Relaxed structures: amorphous Sb22Ge15S63

A learned potential made each cell by melting and quenching, and set its density. DFT then relaxed only the atoms.

A cell of the glass (Ge12S51Sb18), relaxed in r2SCAN-D3:
81
Lattice="13.2719 0 0 0 13.2719 0 0 0 13.2719" pbc="T T T"
Ge 5.923 8.479 0.125
Ge 7.513 5.112 0.16
Sb 4.265 11.597 0.185
S 1.873 0.486 0.548
Ge 3.711 1.777 0.503
S 12.522 11.453 0.553
Sb 0.367 8.508 0.653
S 7.879 1.295 0.891
S 9.247 10.285 0.895
S 11.696 1.608 0.995
S 1.392 6.452 1.5
Ge 0.444 1.48 1.947
Sb 12.746 4.999 1.901
S 6.73 4.761 2.235
Ge 6.688 2.513 2.3
S 6.076 9.001 2.273
Sb 10.847 11.394 2.431
Ge 8.295 9.112 2.5
S 4.546 1.846 2.553
S 1.202 3.397 2.668
S 9.24 7.115 2.837
S 12.159 9.455 3.259
S 0.472 0.11 3.699
S 2.281 8.926 4.03
S 7.541 1.612 4.194
S 11.063 2.733 4.179
S 12.745 6.013 4.285
S 8.779 10.11 4.434
Sb 2.814 6.61 4.612
Sb 10.468 8.217 4.638
Ge 12.524 1.313 5.13
Sb 4.342 9.663 5.178
S 5.064 7.36 5.346
Ge 12.081 4.261 5.475
S 7.222 4.899 5.68
Ge 7.289 2.726 6.107
S 11.579 12.928 6.247
S 0.3 2.862 6.379
Sb 0.347 11.452 6.641
S 1.885 6.707 6.925
S 10.87 5.321 7
S 9.175 1.959 7.106
Sb 3.96 12.532 7.189
S 7.939 7.815 7.286
S 3.361 10.125 7.408
S 1.606 0.035 7.527
S 5.623 2.313 7.483
Ge 7.086 5.788 7.726
Sb 3.283 4.953 7.874
S 9.065 11.575 7.868
Sb 10.678 9.634 8.003
Ge 9.921 3.714 8.228
S 12.678 10.789 8.84
S 5.203 6.167 8.865
S 7.351 11.002 8.891
Sb 6.698 0.66 9.085
S 8.312 4.784 9.319
S 4.419 13.057 9.488
Sb 11.236 0.404 9.566
Sb 7.678 8.609 9.606
S 11.245 2.945 9.801
S 2.087 5.417 9.968
S 10.055 8.835 10.197
S 13.249 0.36 11.029
Sb 1.789 3.27 11.133
Sb 3.312 8.805 11.077
Sb 12.41 6.326 11.189
S 0.82 8.259 11.397
S 9.974 12.975 11.627
Sb 8.261 2.461 11.951
S 6.302 3.925 12.014
S 2.429 10.895 11.99
S 5.95 10.293 12.077
S 13.135 4.274 12.332
S 4.883 0.466 12.41
Ge 11.885 13.247 12.722
S 7.71 7.284 12.851
S 3.257 3.791 13.019
S 9.561 4.41 13.09
S 3.923 7.572 13.151
S 11.536 7.359 13.261

A cell of the glass (Ge12S51Sb18), relaxed in r2SCAN-D3:
81
Lattice="13.2719 0 0 0 13.2719 0 0 0 13.2719" pbc="T T T"
S 11.694 8.883 0.718
Ge 11.488 4.017 0.788
S 2.126 0.053 0.876
Ge 7.931 3.79 1.207
Sb 7.57 9.871 1.21
Sb 4.492 1.423 1.285
Sb 13.152 0.913 1.412
Ge 2.168 9.684 1.389
S 1.843 7.494 1.517
Sb 11.129 11.176 1.509
S 9.911 2.668 1.631
S 2.82 4.248 1.8
S 8.276 5.878 1.95
Sb 4.016 6.388 2.027
S 7.002 12.052 2.103
S 11.99 5.554 2.297
S 6.421 2.811 2.367
S 3.789 10.499 2.734
S 0.493 10.583 2.689
Sb 9.901 5.236 3.661
Ge 2.144 11.356 4.003
S 2.499 0.283 4.196
S 0.226 3.023 4.312
S 8.979 0.383 4.422
S 9.686 7.653 4.371
Sb 7.639 11.632 4.459
S 3.849 4.09 4.796
S 12.451 12.843 4.859
Sb 1.574 5.01 5.061
Sb 6.425 7.691 5.223
Ge 0.727 1.113 5.305
S 5.457 12.43 5.3
S 12.794 8.642 5.573
S 7.239 5.495 5.872
S 6.735 2.463 5.986
S 2.436 10.371 5.979
Sb 10.464 13.233 6.34
S 10.76 2.372 6.536
S 11.528 5.455 6.545
Sb 10.718 7.775 6.591
Sb 5.289 4.271 6.81
S 4.442 7.622 6.755
Ge 6.014 0.608 6.916
S 7.516 9.07 6.969
Ge 0.567 9.853 7.082
S 1.048 1.592 7.42
S 1.844 5.059 7.487
S 7.727 12.988 8.031
S 12.672 11.464 8.089
Ge 5.681 8.783 8.187
Sb 2.411 13.004 8.241
S 4.526 1.103 8.508
Sb 12.996 5.726 8.505
Ge 10.838 2.693 8.718
S 4.7 10.685 8.843
S 1.379 8.93 8.955
S 9.12 4.014 9.223
S 12.703 3.53 9.539
S 8.128 10.3 9.939
Sb 6.421 12.092 9.921
S 10.834 0.805 9.95
S 5.882 7.444 9.968
S 11.263 8.892 10.31
Sb 13.25 10.47 10.323
S 1.564 0.182 10.505
Ge 7.087 8.816 11.211
Ge 9.354 3.613 11.388
S 9.63 1.382 11.54
Sb 3.333 12.61 12.119
S 10.818 5.083 12.231
S 8.626 7.571 12.247
S 4.216 2.422 12.332
S 7.382 3.861 12.312
Ge 10.313 9.046 12.274
S 2.414 10.206 12.536
Sb 2.966 4.525 12.64
S 5.84 9.872 12.763
S 4.851 6.12 13.041
S 9.276 11.002 12.953
S 12.127 12.577 13.098
S 13.176 2.83 13.197

A cell of the glass (Ge12S51Sb18), relaxed in r2SCAN-D3:
81
Lattice="13.2719 0 0 0 13.2719 0 0 0 13.2719" pbc="T T T"
S 4.981 13.155 0.372
Ge 9.011 0.732 0.87
Sb 9.481 7.08 0.94
Sb 6.553 11.352 1.082
S 11.193 0.945 1.215
S 12.688 7.381 1.187
Sb 1.891 7.739 1.688
S 8.648 9.255 1.674
S 2.364 1.862 1.987
S 2.087 11.472 1.987
Ge 7.671 2.953 2.122
S 4.931 8.186 2.05
Ge 3.575 13.183 2.051
S 5.606 3.758 2.211
S 2.283 5.377 2.267
Sb 11.53 2.97 2.631
S 7.995 0.869 2.869
S 9.345 4.255 2.868
Sb 6.62 6.936 3.363
S 12.179 10.873 3.378
Sb 0.761 12.437 3.832
S 1.333 8.264 3.985
Sb 8.849 9.885 4.06
S 4.196 13.005 4.112
Ge 5.073 3.759 4.421
S 12.663 5.38 4.585
Sb 2.03 5.472 4.72
S 10.359 8.12 4.69
S 11.316 1.98 4.894
S 6.795 8.795 4.897
S 3.042 3.133 4.973
S 5.097 5.93 5.018
Sb 3.227 9.662 5.11
S 6.749 2.808 5.493
Sb 12.226 9.596 5.463
Sb 6.395 0.336 5.569
Sb 10.914 4.253 5.797
S 1.547 11.298 5.902
S 10.796 11.486 6.417
S 2.76 8.007 6.905
S 4.458 0.622 7.075
S 5.074 10.539 7.195
S 7.808 0.43 7.841
S 8.192 9.655 7.887
S 12.096 3.784 8.013
Ge 4.417 8.656 8.25
S 9.354 6.271 8.265
Ge 10.15 10.522 8.284
S 5.899 7.015 8.397
Sb 10.771 1.491 8.627
Ge 5.891 0.96 8.766
Sb 3.662 11.731 8.889
S 2.113 1.766 9.045
S 11.794 9.151 9.006
S 0.387 12.155 9.196
S 5.59 3.133 9.274
S 9.044 2.937 9.494
Sb 7.933 7.861 9.537
Sb 10.599 4.832 9.806
S 2.74 5.196 9.769
Ge 3.541 3.152 10.124
S 3.595 9.471 10.11
S 10.176 11.896 10.065
Ge 12.191 10.907 10.331
S 5.391 12.752 10.326
Ge 0.644 0.746 10.401
S 11.931 1.645 10.795
S 0.214 6.971 10.847
Sb 1.925 5.651 12.035
S 10.229 7.872 11.987
S 1.487 0.165 12.338
S 3.958 2.925 12.295
S 6.182 9.964 12.346
Ge 12.396 8.136 12.411
S 12.892 10.345 12.352
S 0.485 3.697 12.586
Sb 5.428 7.735 12.945
S 8.474 12.197 13.031
Ge 2.026 2.183 13.112
S 7.382 6.26 13.124
S 8.129 2.591 13.242

A cell of the glass (Ge12S51Sb18), relaxed in r2SCAN-D3:
81
Lattice="13.2719 0 0 0 13.2719 0 0 0 13.2719" pbc="T T T"
S 5.065 2.515 0.1
Sb 4.498 4.893 0.245
Sb 7.686 12.82 0.821
Sb 3.053 1.272 0.868
Ge 12.674 12.89 0.873
S 7.692 10.375 1.103
S 11.288 11.219 1.319
S 2.342 4.644 1.377
Sb 12.011 5.765 1.367
S 12.176 1.554 1.874
S 11.523 8.076 2.089
S 1.185 12.354 2.157
S 5.929 5.261 2.299
S 3.797 7.931 2.382
S 4.312 0.117 2.692
S 10.185 4.921 2.655
S 8.794 0.02 3.003
Sb 6.343 2.961 3.089
Sb 1.649 8.947 3.135
Ge 10.474 11.758 3.319
Ge 0.093 0.518 3.48
Sb 3.102 5.744 3.485
Sb 9.733 7.404 3.573
S 0.907 6.798 4.055
Sb 6.233 8.391 4.164
S 5.649 10.777 4.246
S 9.597 10.051 4.317
S 1.441 1.976 4.408
Ge 3.521 1.084 4.494
Sb 9.75 2.396 4.724
S 4.596 2.995 4.814
S 7.871 3.97 4.793
S 11.929 12.723 4.802
S 2.037 10.212 5.284
S 11.067 6.66 5.603
S 4.474 7.442 5.593
Ge 4.082 10.904 5.78
S 3.774 13.093 6.313
S 8.766 0.817 6.419
S 7.597 8.383 6.374
S 1.308 4.728 6.605
Sb 12.347 8.483 6.651
S 10.842 3.598 6.815
Sb 9.085 5.556 7.279
Ge 5.617 8.219 7.319
S 1.174 3.024 7.752
S 4.788 10.236 7.827
S 10.388 9.213 7.942
Ge 9.519 2.165 7.969
S 4.993 3.073 8.12
S 2.314 7.717 8.088
Sb 0.241 6.379 8.384
S 8.031 3.605 8.797
Ge 2.985 3.134 9.031
S 5.694 6.797 9.031
Sb 5.248 0.813 9.093
S 8.642 11.64 9.322
S 10.078 6.301 9.39
S 10.586 1.271 9.669
Ge 3.537 6.813 9.668
Sb 11.025 10.729 9.736
S 2.031 11.075 9.994
S 3.114 1.291 10.265
S 12.948 8.228 10.386
S 2.797 4.861 10.475
Ge 8.785 0.154 10.585
S 6.919 1.293 10.931
Sb 9.559 4.347 10.866
Ge 1.504 9.137 11.041
Sb 8.089 8.807 11.097
S 3.374 7.999 11.535
S 10.211 9.677 11.791
S 7.474 5.03 11.968
Ge 1.798 11.867 12.039
S 0.068 0.046 12.083
S 10.739 6.284 12.494
S 9.633 0.01 12.632
S 6.574 10.087 12.655
S 3.751 12.593 12.806
S 1.136 10.026 13.089
Sb 8.48 6.887 13.244

A cell of the glass (Ge12S51Sb18), relaxed in r2SCAN-D3:
81
Lattice="13.2719 0 0 0 13.2719 0 0 0 13.2719" pbc="T T T"
Ge 8.541 7.338 0.045
Ge 12.719 0.951 0.114
S 10.086 10.431 0.108
Ge 12.294 10.714 0.308
S 7.244 5.554 0.402
S 6.285 11.198 0.367
S 10.582 1.271 0.477
S 2.947 11.702 1.331
S 1.797 5.882 1.432
Sb 2.581 3.58 1.626
Sb 10.397 3.276 1.946
S 8.131 8.405 1.929
S 0.496 1.243 2.068
S 8.022 2.705 2.065
Sb 5.158 12.562 2.096
Sb 6.192 6.805 2.311
S 4.94 3.942 2.399
S 12.437 11.278 2.458
S 8.811 12.461 2.887
Sb 1.294 12.401 3.042
S 1.574 8.843 3.209
Ge 1.765 6.672 3.506
Ge 8.69 1.294 3.648
S 2.027 3.206 4.005
S 5.625 10.98 3.977
S 10.608 2.269 4.177
S 7.325 5.885 4.312
Sb 12.649 8.564 4.349
Ge 3.963 4.185 4.408
Ge 7.475 12.048 4.633
S 13.25 6.181 4.704
S 3.645 6.394 4.7
S 7.187 0.909 5.259
Sb 8.234 8.62 5.336
S 12.095 12.895 5.643
S 5.031 3.32 6.074
S 10.371 7.649 6.136
S 0.376 9.624 6.348
S 8.431 11 6.301
S 2.435 0.231 6.6
Sb 6.027 5.71 6.59
S 8.291 4.563 6.907
Ge 0.275 0.28 7.18
Sb 11.741 10.937 7.162
S 7.234 8.005 7.425
S 0.252 2.448 7.783
S 11.559 5.08 7.792
Sb 9.516 6.535 8.191
S 10.031 1.781 8.304
Sb 2.712 2.042 8.272
S 2.658 5.896 8.494
Ge 8.418 3.217 8.727
Sb 0.638 7.264 8.883
S 12.964 12.232 8.852
S 6.45 2.123 9.042
S 4.749 8.84 9.21
Sb 7.721 13.12 9.167
Sb 11.47 3.492 9.621
S 5.99 5.483 9.587
Ge 4.213 6.781 9.825
S 1.312 9.396 9.864
S 2.626 0.298 10.011
S 5.834 11.886 10.143
S 11.215 8.717 10.157
S 9.118 4.314 10.489
Sb 9.4 10.122 11.038
S 0.082 6.045 11.054
Sb 3.379 9.472 11.145
S 3.48 3.633 11.334
S 8.528 0.191 11.44
Sb 5.911 3.463 11.357
S 7.768 8.369 11.505
S 3.588 7.134 11.919
Ge 12.046 7.591 11.913
S 0.307 2.514 12.092
Ge 6.488 12.753 12.086
Sb 2.627 1.421 12.168
S 13.145 12.311 12.288
S 5.441 1.251 12.828
S 10.575 6.415 13.116
S 0.097 8.801 13.26

A cell of the glass (Ge13S52Sb18), relaxed in r2SCAN-D3:
83
Lattice="13.3743 0 0 0 13.3743 0 0 0 13.3743" pbc="T T T"
S 9.09 9.895 0.004
S 7.63 3.789 0.315
S 0.48 3.536 0.687
S 5.439 7.984 0.844
S 4.031 4.664 0.909
S 2.564 11.135 0.903
S 3.41 1.401 0.993
Sb 9.965 3.091 1.02
S 11.172 7.915 1.722
Sb 12.951 11.045 1.705
S 9.697 0.826 1.831
Ge 2.424 3.314 1.789
S 6.193 11.584 1.783
S 0.148 0.091 1.945
S 2.058 7.547 1.887
Ge 4.114 6.586 2.057
Ge 9.578 9.437 2.142
Ge 2.38 13.118 2.111
Ge 5.971 9.509 2.392
Ge 2.51 9.62 2.595
S 10.669 11.262 2.965
S 6.486 1.275 3.327
S 9.782 4.137 3.255
S 7.897 8.728 3.412
S 0.68 10.207 3.729
S 2.154 3.4 3.945
S 4.282 9.541 3.936
Sb 12.088 3.518 4.047
Ge 5.582 12.521 3.976
Sb 8.802 1.325 4.13
S 4.895 6.26 4.081
S 3.202 13.018 4.087
S 12.5 5.893 4.218
Sb 5.111 3.653 4.256
S 11.84 0.031 5.118
Sb 1.406 6.112 5.084
S 8.478 12.194 5.066
S 7.227 4.339 5.545
Ge 10.693 11.37 5.511
S 0.566 8.199 6.384
S 4.472 2.594 6.519
S 11.409 3.294 6.453
S 9.442 8.319 6.596
S 6.141 9.904 6.639
Ge 12.218 1.301 6.893
Sb 7.074 7.591 6.884
Sb 7.096 12.691 7.135
Ge 6.559 3.023 7.175
S 1.111 4.837 7.224
S 1.045 1.251 7.283
Sb 3.773 9.807 7.305
S 8.185 1.532 7.439
S 4.151 6.527 7.649
Sb 1.106 12.211 7.648
S 3.547 12.234 7.61
S 12.065 10.075 8.337
Sb 0.709 6.94 8.395
S 11.514 6.46 8.689
S 8.64 11.51 8.666
S 11.201 0.556 8.782
Sb 10.132 8.678 8.873
Sb 3.983 4.443 9.051
S 6.391 3.954 9.197
S 7.141 7.569 9.361
Ge 4.909 7.464 9.567
S 4.04 9.481 9.762
S 5.808 0.041 10.121
S 0.942 12.019 10.177
Ge 11.777 2.06 10.351
S 0.417 2.942 10.397
S 10.242 3.68 10.387
Sb 12.017 11.262 10.49
Sb 7.159 11.428 10.699
Sb 7.661 1.459 10.995
Sb 11.693 5.551 11.034
S 4.211 6.009 11.039
S 12.481 9.018 11.797
S 9.7 6.654 11.958
S 8.625 12.795 12.045
S 11.713 0.913 12.269
Sb 0.72 1.57 12.549
Ge 10.691 8.388 12.943
S 6.623 2.093 13.155
